Relaxed structures: Fm-3m LiI(100) on P63/mmc Li3P(0001)

5 cells of LiI(100) on 6 of Li3P(0001), with [011] along [11-20]; the film is strained by +3.9% and +0.0% in the plane and −1.1% along its normal. The learned potential PET-MAD placed the film on the substrate, for up to three pairs of terminations. DFT then relaxed up to 6 Å on each side of the interface, with the rest of the substrate held and the rest of the film rigid, and the same atoms of each slab alone.

The interface (35 I, 143 Li and 36 P atoms), relaxed in r2SCAN+rVV10:
214
Lattice="4.221 0 0 0 21.9332 0 0 0 56" pbc="T T F"
Li 2.112 1.22 7.262
Li 0.001 4.876 7.262
Li 2.112 8.531 7.262
Li 0.001 12.187 7.262
Li 2.112 15.842 7.262
Li 0.001 19.498 7.262
P 4.22 2.437 8.397
P 2.11 6.093 8.397
P 4.22 9.748 8.397
P 2.11 13.404 8.397
P 4.22 17.059 8.397
P 2.11 20.715 8.397
Li 0 0 8.51
Li 2.11 3.655 8.51
Li 0 7.311 8.51
Li 2.11 10.966 8.51
Li 0 14.622 8.51
Li 2.11 18.277 8.51
Li 2.109 1.218 9.686
Li 4.219 4.874 9.686
Li 2.109 8.529 9.686
Li 4.219 12.185 9.686
Li 2.109 15.84 9.686
Li 4.219 19.496 9.686
Li 4.219 2.437 10.921
Li 2.108 6.093 10.921
Li 4.219 9.748 10.921
Li 2.108 13.404 10.921
Li 4.219 17.059 10.921
Li 2.108 20.715 10.921
Li 0 0 12.16
P 2.111 1.218 12.16
Li 2.111 3.655 12.16
P 0 4.874 12.16
Li 0 7.311 12.16
P 2.111 8.53 12.16
Li 2.111 10.967 12.16
P 0 12.185 12.16
Li 0 14.622 12.16
P 2.111 15.841 12.16
Li 2.111 18.278 12.16
P 0 19.496 12.16
Li 0 2.437 13.411
Li 2.111 6.093 13.411
Li 0 9.748 13.411
Li 2.111 13.404 13.411
Li 0 17.059 13.411
Li 2.111 20.715 13.411
Li 2.111 1.218 14.675
Li 0 4.874 14.675
Li 2.111 8.53 14.675
Li 0 12.185 14.675
Li 2.111 15.841 14.675
Li 0 19.496 14.675
Li 0 0 15.926
P 0 2.437 15.926
Li 2.111 3.655 15.926
P 2.111 6.093 15.926
Li 0 7.311 15.926
P 0 9.748 15.926
Li 2.111 10.967 15.926
P 2.111 13.404 15.926
Li 0 14.622 15.926
P 0 17.059 15.926
Li 2.111 18.278 15.926
P 2.111 20.715 15.926
Li 2.111 1.218 17.178
Li 0 4.874 17.178
Li 2.111 8.53 17.178
Li 0 12.185 17.178
Li 2.111 15.841 17.178
Li 0 19.496 17.178
Li 0 2.437 18.442
Li 2.111 6.093 18.442
Li 0 9.748 18.442
Li 2.111 13.404 18.442
Li 0 17.059 18.442
Li 2.111 20.715 18.442
Li 0 0 19.693
P 2.111 1.218 19.693
Li 2.111 3.655 19.693
P 0 4.874 19.693
Li 0 7.311 19.693
P 2.111 8.53 19.693
Li 2.111 10.967 19.693
P 0 12.185 19.693
Li 0 14.622 19.693
P 2.111 15.841 19.693
Li 2.111 18.278 19.693
P 0 19.496 19.693
Li 0 2.437 20.945
Li 2.111 6.093 20.945
Li 0 9.748 20.945
Li 2.111 13.404 20.945
Li 0 17.059 20.945
Li 2.111 20.715 20.945
Li 2.111 1.218 22.209
Li 0 4.874 22.209
Li 2.111 8.53 22.209
Li 0 12.185 22.209
Li 2.111 15.841 22.209
Li 0 19.496 22.209
Li 4.22 0.009 23.439
P 0.001 2.439 23.41
Li 2.111 3.665 23.425
P 2.11 6.095 23.419
Li 0 7.311 23.436
P 4.22 9.75 23.442
P 2.107 20.709 23.433
Li 2.108 10.962 23.461
P 2.106 13.407 23.488
Li 4.218 14.614 23.484
P 4.218 17.05 23.497
Li 2.107 18.282 23.471
Li 2.112 1.258 24.666
Li 4.22 4.882 24.678
Li 2.113 8.495 24.687
Li 4.21 12.153 24.735
Li 2.107 15.839 24.745
Li 4.21 19.524 24.707
Li 4.216 2.468 25.894
Li 2.118 6.078 25.921
Li 4.21 9.648 25.948
Li 2.109 20.79 25.925
Li 2.11 13.39 26.018
Li 4.206 17.083 26.014
Li 4.205 0.065 27.073
P 2.116 1.248 27.143
Li 2.115 3.643 27.073
Li 0.003 7.238 27.141
Li 2.102 10.861 27.095
P 4.211 4.831 27.166
P 2.126 8.453 27.19
Li 2.098 18.398 27.16
P 4.192 19.592 27.227
P 4.189 12.135 27.282
Li 4.212 14.619 27.413
P 2.115 15.919 27.374
Li 0.059 2.429 28.33
Li 2.07 5.963 28.372
Li 0.048 9.626 28.428
Li 2.022 20.898 28.377
Li 2.049 13.057 28.489
Li 0.028 17.422 28.463
Li 2.068 15.77 29.788
I 0.59 0.675 30.945
I 1.515 18.177 31.043
I 1.522 5.107 31.093
I 1.139 9.383 31.125
I 1.37 13.567 31.158
Li 3.589 7.098 31.337
Li 3.487 11.575 31.278
Li 3.695 19.992 31.295
Li 2.652 2.503 31.395
I 3.239 20.367 34.049
Li 1.08 0.545 34.1
I 3.284 2.798 34.089
Li 1.313 5.088 34.069
I 3.405 7.201 34.13
Li 1.225 9.471 34.08
I 3.353 11.558 34.126
Li 1.382 13.864 34.117
I 3.475 15.937 34.087
Li 1.396 17.909 34.096
I 1.252 0.593 37.032
Li 3.362 2.786 37.032
I 1.252 4.979 37.032
Li 3.362 7.173 37.032
I 1.252 9.366 37.032
Li 3.362 11.559 37.032
I 1.252 13.753 37.032
Li 3.362 15.946 37.032
I 1.252 18.139 37.032
Li 3.362 20.332 37.032
Li 1.252 0.593 39.986
I 3.362 2.786 39.986
Li 1.252 4.979 39.986
I 3.362 7.173 39.986
Li 1.252 9.366 39.986
I 3.362 11.559 39.986
Li 1.252 13.753 39.986
I 3.362 15.946 39.986
Li 1.252 18.139 39.986
I 3.362 20.332 39.986
I 1.252 0.593 42.939
Li 3.362 2.786 42.939
I 1.252 4.979 42.939
Li 3.362 7.173 42.939
I 1.252 9.366 42.939
Li 3.362 11.559 42.939
I 1.252 13.753 42.939
Li 3.362 15.946 42.939
I 1.252 18.139 42.939
Li 3.362 20.332 42.939
I 3.362 2.783 45.825
I 3.362 7.169 45.825
I 3.362 11.556 45.825
I 3.362 15.943 45.825
I 3.362 20.329 45.825
Li 1.266 0.602 45.946
Li 1.266 4.988 45.946
Li 1.266 9.375 45.946
Li 1.266 13.761 45.946
Li 1.266 18.148 45.946
Li 3.369 2.79 48.604
Li 3.369 7.176 48.604
Li 3.369 11.563 48.604
Li 3.369 15.95 48.604
Li 3.369 20.336 48.604
I 1.258 0.589 48.849
I 1.258 4.976 48.849
I 1.258 9.363 48.849
I 1.258 13.749 48.849
I 1.258 18.136 48.849

The strained slab of Fm-3m LiI(100) alone (35 I and 35 Li atoms), relaxed in r2SCAN+rVV10:
70
Lattice="4.221 0 0 0 21.9332 0 0 0 32" pbc="T T F"
I 1.264 0.591 7.137
I 1.264 4.978 7.137
I 1.264 9.365 7.137
I 1.264 13.751 7.137
I 1.264 18.138 7.137
Li 3.374 2.788 7.382
Li 3.374 7.175 7.382
Li 3.374 11.561 7.382
Li 3.374 15.948 7.382
Li 3.374 20.335 7.382
Li 1.26 0.595 10.041
Li 1.26 4.981 10.041
Li 1.26 9.368 10.041
Li 1.26 13.755 10.041
Li 1.26 18.141 10.041
I 3.371 2.787 10.161
I 3.371 7.173 10.161
I 3.371 11.56 10.161
I 3.371 15.946 10.161
I 3.371 20.333 10.161
I 1.259 0.595 13.046
Li 3.369 2.788 13.046
I 1.259 4.982 13.046
Li 3.369 7.175 13.046
I 1.259 9.368 13.046
Li 3.369 11.562 13.046
I 1.259 13.755 13.046
Li 3.369 15.948 13.046
I 1.259 18.142 13.046
Li 3.369 20.335 13.046
Li 1.259 0.595 15.999
I 3.369 2.788 15.999
Li 1.259 4.982 15.999
I 3.369 7.175 15.999
Li 1.259 9.368 15.999
I 3.369 11.562 15.999
Li 1.259 13.755 15.999
I 3.369 15.948 15.999
Li 1.259 18.142 15.999
I 3.369 20.335 15.999
I 1.259 0.595 18.953
Li 3.369 2.788 18.953
I 1.259 4.982 18.953
Li 3.369 7.175 18.953
I 1.259 9.368 18.953
Li 3.369 11.562 18.953
I 1.259 13.755 18.953
Li 3.369 15.948 18.953
I 1.259 18.142 18.953
Li 3.369 20.335 18.953
I 3.37 2.785 21.838
I 3.37 7.172 21.838
I 3.37 11.558 21.838
I 3.37 15.945 21.838
I 3.37 20.332 21.838
Li 1.273 0.604 21.959
Li 1.273 4.99 21.959
Li 1.273 9.377 21.959
Li 1.273 13.764 21.959
Li 1.273 18.151 21.959
Li 3.376 2.792 24.617
Li 3.376 7.179 24.617
Li 3.376 11.566 24.617
Li 3.376 15.952 24.617
Li 3.376 20.339 24.617
I 1.265 0.592 24.863
I 1.265 4.978 24.863
I 1.265 9.365 24.863
I 1.265 13.752 24.863
I 1.265 18.138 24.863
